Relaxed structures: P63mc AlN(0001)A on C2/m MnPS3(001)

4 cells of AlN(0001)A on 1 of MnPS3(001), with [2-1-10] along [1-10]; the film is strained by −2.8% and −2.9% in the plane and +1.6% along its normal. The learned potential PET-MAD placed the film on the substrate, for up to three pairs of terminations. DFT then relaxed up to 6 Å on each side of the interface, with the rest of the substrate held and the rest of the film rigid, and the same atoms of each slab alone.

The interface (36 Al, 6 Mn, 36 N, 6 P and 18 S atoms), relaxed in r2SCAN+rVV10:
102
Lattice="3.0137 -5.2192 0 6.0274 0 0 0 0 53.76" pbc="T T F"
S 3.032 -3.523 6.696
S 6.046 -1.696 6.696
S 3.108 0 6.704
P 5.069 0 7.216
Mn 5.066 -3.475 8.313
Mn 2.052 -1.744 8.313
P 5.063 0 9.411
S 7.1 -3.523 9.93
S 4.086 -1.696 9.93
S 0.997 0 9.922
S 5.019 -3.523 13.193
S 2.006 -1.696 13.193
S 5.095 0 13.201
P 1.029 0 13.713
Mn 7.054 -3.475 14.81
Mn 4.04 -1.744 14.81
P 1.023 0 15.907
S 3.06 -3.523 16.427
S 6.074 -1.696 16.427
S 2.985 0 16.419
S 4.036 -5.19 19.716
S 7.048 -3.506 19.705
S 3.984 -1.738 19.707
P 6.031 -5.218 20.157
Mn 6.026 -1.742 21.219
Mn 3.01 -3.474 21.309
P 6.026 -5.218 22.354
S 5.094 -3.505 22.934
S 1.997 -1.664 22.937
S 4.962 -0.047 22.936
Al 5.939 -3.446 25.53
Al 1.529 -0.957 25.531
Al 4.585 -0.797 25.526
N 6.026 -5.213 25.907
N 7.481 -2.671 25.94
N 4.492 -2.522 25.938
N 0.084 -0.01 25.939
Al 3.04 -5.186 27.799
Al 4.483 -2.593 27.799
Al 7.543 -2.641 27.797
Al 6.026 -5.213 27.877
N 3.013 -3.473 28.487
N 6.005 -3.471 28.455
N 1.515 -0.883 28.455
N 4.532 -0.846 28.455
Al 6.024 -3.471 30.346
Al 1.505 -0.867 30.346
Al 4.523 -0.862 30.346
Al 3.013 -3.473 30.353
N 3.013 -5.213 30.988
N 6.026 -5.213 30.988
N 1.506 -2.603 30.988
N 4.52 -2.603 30.988
Al 3.013 -5.212 32.875
Al 6.027 -5.212 32.875
Al 1.506 -2.603 32.875
Al 4.52 -2.603 32.875
N 3.013 -3.473 33.514
N 6.026 -3.473 33.514
N 1.506 -0.863 33.514
N 4.519 -0.863 33.514
Al 3.013 -3.473 35.399
Al 6.026 -3.473 35.399
Al 1.506 -0.864 35.399
Al 4.519 -0.864 35.399
N 3.013 -5.213 36.038
N 6.026 -5.213 36.038
N 1.506 -2.603 36.038
N 4.52 -2.603 36.038
Al 3.013 -5.212 37.925
Al 6.027 -5.212 37.925
Al 1.506 -2.603 37.925
Al 4.52 -2.603 37.925
N 3.013 -3.473 38.563
N 6.026 -3.473 38.563
N 1.506 -0.863 38.563
N 4.519 -0.863 38.563
Al 3.013 -3.473 40.449
Al 6.026 -3.473 40.449
Al 1.506 -0.864 40.449
Al 4.519 -0.864 40.449
N 3.013 -5.213 41.087
N 6.026 -5.213 41.087
N 1.506 -2.603 41.087
N 4.52 -2.603 41.087
Al 3.013 -5.193 42.978
Al 6.027 -5.214 42.951
Al 1.524 -2.614 42.977
Al 4.503 -2.613 42.977
N 6.026 -3.465 43.552
N 1.499 -0.868 43.553
N 4.528 -0.868 43.554
N 3.013 -3.473 43.755
Al 6.026 -3.566 45.409
Al 1.584 -0.822 45.41
Al 4.441 -0.821 45.411
Al 3.013 -3.475 45.792
N 6.026 -5.215 45.993
N 4.616 -2.55 46.2
N 7.437 -2.551 46.2
N 6.026 -0.108 46.2
Al 6.028 -1.737 47.067

The strained slab of P63mc AlN(0001)A alone (36 Al and 36 N atoms), relaxed in r2SCAN+rVV10:
72
Lattice="3.0137 -5.2192 0 6.0274 0 0 0 0 34.56" pbc="T T F"
Al 6.03 -3.425 6.59
Al 1.468 -0.888 6.59
Al 4.561 -0.886 6.59
N 6.028 -5.212 6.85
N 3.015 -5.195 6.873
N 1.525 -2.613 6.873
N 4.507 -2.612 6.873
Al 3.015 -5.172 8.727
Al 1.543 -2.623 8.726
Al 4.487 -2.623 8.727
Al 6.028 -5.212 8.837
N 3.015 -3.473 9.44
N 6.029 -3.468 9.387
N 1.504 -0.865 9.386
N 4.525 -0.865 9.386
Al 3.014 -3.473 11.296
Al 6.028 -3.468 11.282
Al 1.504 -0.865 11.282
Al 4.525 -0.865 11.282
N 3.014 -5.213 11.924
N 6.028 -5.213 11.924
N 1.508 -2.603 11.924
N 4.521 -2.603 11.924
Al 3.015 -5.212 13.811
Al 6.028 -5.212 13.811
Al 1.508 -2.603 13.811
Al 4.521 -2.603 13.811
N 3.014 -3.472 14.45
N 6.028 -3.472 14.45
N 1.507 -0.863 14.45
N 4.521 -0.863 14.45
Al 3.014 -3.473 16.335
Al 6.028 -3.473 16.335
Al 1.507 -0.864 16.335
Al 4.521 -0.864 16.335
N 3.014 -5.213 16.974
N 6.028 -5.213 16.974
N 1.508 -2.603 16.974
N 4.521 -2.603 16.974
Al 3.015 -5.212 18.861
Al 6.028 -5.212 18.861
Al 1.508 -2.603 18.861
Al 4.521 -2.603 18.861
N 3.014 -3.472 19.499
N 6.028 -3.472 19.499
N 1.507 -0.863 19.499
N 4.521 -0.863 19.499
Al 3.014 -3.473 21.385
Al 6.028 -3.473 21.385
Al 1.507 -0.864 21.385
Al 4.521 -0.864 21.385
N 3.014 -5.213 22.023
N 6.028 -5.213 22.023
N 1.508 -2.603 22.023
N 4.521 -2.603 22.023
Al 3.015 -5.192 23.914
Al 6.029 -5.213 23.887
Al 1.525 -2.614 23.913
Al 4.504 -2.613 23.913
N 6.028 -3.465 24.488
N 1.501 -0.868 24.489
N 4.53 -0.868 24.49
N 3.015 -3.473 24.691
Al 6.028 -3.565 26.345
Al 1.586 -0.822 26.346
Al 4.443 -0.821 26.347
Al 3.015 -3.475 26.728
N 6.027 -5.215 26.928
N 7.439 -2.551 27.136
N 4.618 -2.55 27.136
N 6.028 -0.108 27.136
Al 6.03 -1.737 28.003

The interface (36 Al, 6 Mn, 36 N, 6 P and 18 S atoms), relaxed in r2SCAN+rVV10:
102
Lattice="3.0137 -5.2192 0 6.0274 0 0 0 0 53.76" pbc="T T F"
S 3.032 -3.523 6.929
S 6.046 -1.696 6.929
S 3.108 0 6.937
P 5.069 0 7.449
Mn 5.066 -3.475 8.546
Mn 2.052 -1.744 8.546
P 5.063 0 9.643
S 7.1 -3.523 10.163
S 4.086 -1.696 10.163
S 0.997 0 10.155
S 5.019 -3.523 13.426
S 2.006 -1.696 13.426
S 5.095 0 13.434
P 1.029 0 13.946
Mn 7.054 -3.475 15.043
Mn 4.04 -1.744 15.043
P 1.023 0 16.14
S 3.06 -3.523 16.66
S 6.074 -1.696 16.66
S 2.985 0 16.652
S 3.995 -5.152 20.122
S 3.832 -1.572 20.116
S 6.91 -3.518 20.185
P 5.879 -5.158 20.923
Mn 5.909 -1.746 21.508
Mn 2.944 -3.354 21.559
S 8.161 -5.203 23.047
S 4.745 -3.204 23.213
P 5.955 -4.943 23.399
S 1.986 -1.64 23.583
N 5.438 -0.149 24.635
Al 6.729 -4.49 25.811
Al 3.57 -4.463 25.913
Al 5.199 -1.69 25.873
Al 2.137 -1.789 26.04
N 5.158 -3.528 26.388
N 2.116 -3.517 26.58
N 3.65 -0.955 26.595
N 0.674 -0.936 26.68
Al 5.155 -3.522 28.376
Al 2.13 -3.522 28.47
Al 0.64 -0.918 28.522
Al 3.648 -0.92 28.476
N 3.654 -4.378 29.085
N 6.645 -4.391 29.08
N 2.148 -1.79 29.124
N 5.152 -1.801 29.095
Al 3.645 -4.394 30.986
Al 6.659 -4.394 30.986
Al 2.138 -1.784 30.986
Al 5.152 -1.784 30.986
N 2.138 -3.524 31.624
N 5.152 -3.524 31.624
N 0.632 -0.914 31.624
N 3.645 -0.914 31.624
Al 2.139 -3.523 33.511
Al 5.152 -3.523 33.511
Al 0.632 -0.914 33.511
Al 3.645 -0.914 33.511
N 3.645 -4.393 34.15
N 6.659 -4.393 34.15
N 2.138 -1.784 34.15
N 5.152 -1.784 34.15
Al 3.645 -4.394 36.035
Al 6.659 -4.394 36.035
Al 2.138 -1.784 36.035
Al 5.152 -1.784 36.035
N 2.138 -3.524 36.674
N 5.152 -3.524 36.674
N 0.632 -0.914 36.674
N 3.645 -0.914 36.674
Al 2.139 -3.523 38.561
Al 5.152 -3.523 38.561
Al 0.632 -0.914 38.561
Al 3.645 -0.914 38.561
N 3.645 -4.393 39.199
N 6.659 -4.393 39.199
N 2.138 -1.784 39.199
N 5.152 -1.784 39.199
Al 3.645 -4.394 41.085
Al 6.659 -4.394 41.085
Al 2.138 -1.784 41.085
Al 5.152 -1.784 41.085
N 2.138 -3.524 41.723
N 5.152 -3.524 41.723
N 0.632 -0.914 41.723
N 3.645 -0.914 41.723
Al 2.138 -3.525 43.591
Al 5.153 -3.5 43.612
Al 0.611 -0.925 43.613
Al 3.665 -0.927 43.613
N 3.629 -4.382 44.231
N 6.677 -4.385 44.232
N 2.137 -1.805 44.231
N 5.152 -1.784 44.206
Al 3.838 -4.501 46.089
Al 6.47 -4.509 46.091
Al 2.132 -1.566 46.089
Al 5.152 -1.785 46.18
N 5.157 -3.498 46.68
N 0.604 -0.923 46.677
N 3.665 -0.935 46.674

The strained slab of P63mc AlN(0001)A alone (36 Al and 36 N atoms), relaxed in r2SCAN+rVV10:
72
Lattice="3.0137 -5.2192 0 6.0274 0 0 0 0 35.84" pbc="T T F"
N 8.134 -5.217 6.913
Al 3.439 -4.448 8.005
Al 6.801 -4.448 8.004
Al 5.12 -1.537 8.004
N 5.121 -3.478 8.381
Al 2.106 -1.738 8.659
N 2.106 -3.473 8.916
N 0.604 -0.871 8.916
N 3.609 -0.871 8.916
Al 5.12 -3.477 10.537
Al 2.107 -3.499 10.766
Al 0.581 -0.857 10.766
Al 3.633 -0.857 10.766
N 3.644 -4.33 11.34
N 6.598 -4.33 11.34
N 5.121 -1.772 11.34
N 2.107 -1.738 11.362
Al 3.614 -4.347 13.235
Al 6.628 -4.347 13.235
Al 2.107 -1.737 13.235
Al 5.121 -1.737 13.235
N 2.107 -3.477 13.873
N 5.121 -3.477 13.873
N 0.601 -0.867 13.873
N 3.614 -0.867 13.873
Al 2.108 -3.476 15.76
Al 5.121 -3.476 15.76
Al 0.601 -0.867 15.76
Al 3.615 -0.867 15.76
N 3.614 -4.346 16.399
N 6.628 -4.346 16.399
N 2.107 -1.737 16.399
N 5.121 -1.737 16.399
Al 3.614 -4.347 18.284
Al 6.628 -4.347 18.284
Al 2.107 -1.737 18.284
Al 5.121 -1.737 18.284
N 2.107 -3.477 18.922
N 5.121 -3.477 18.922
N 0.601 -0.867 18.922
N 3.614 -0.867 18.922
Al 2.108 -3.476 20.809
Al 5.121 -3.476 20.809
Al 0.601 -0.867 20.809
Al 3.615 -0.867 20.809
N 3.614 -4.346 21.448
N 6.628 -4.346 21.448
N 2.107 -1.737 21.448
N 5.121 -1.737 21.448
Al 3.614 -4.347 23.334
Al 6.628 -4.347 23.334
Al 2.107 -1.737 23.334
Al 5.121 -1.737 23.334
N 2.107 -3.477 23.972
N 5.121 -3.477 23.972
N 0.601 -0.867 23.972
N 3.614 -0.867 23.972
Al 2.107 -3.478 25.84
Al 5.122 -3.453 25.861
Al 0.58 -0.878 25.862
Al 3.634 -0.88 25.862
N 3.598 -4.335 26.48
N 6.646 -4.338 26.481
N 2.106 -1.758 26.48
N 5.121 -1.737 26.455
Al 3.807 -4.454 28.337
Al 6.439 -4.462 28.339
Al 2.102 -1.519 28.338
Al 5.121 -1.738 28.428
N 5.126 -3.451 28.929
N 0.573 -0.877 28.925
N 3.634 -0.888 28.922
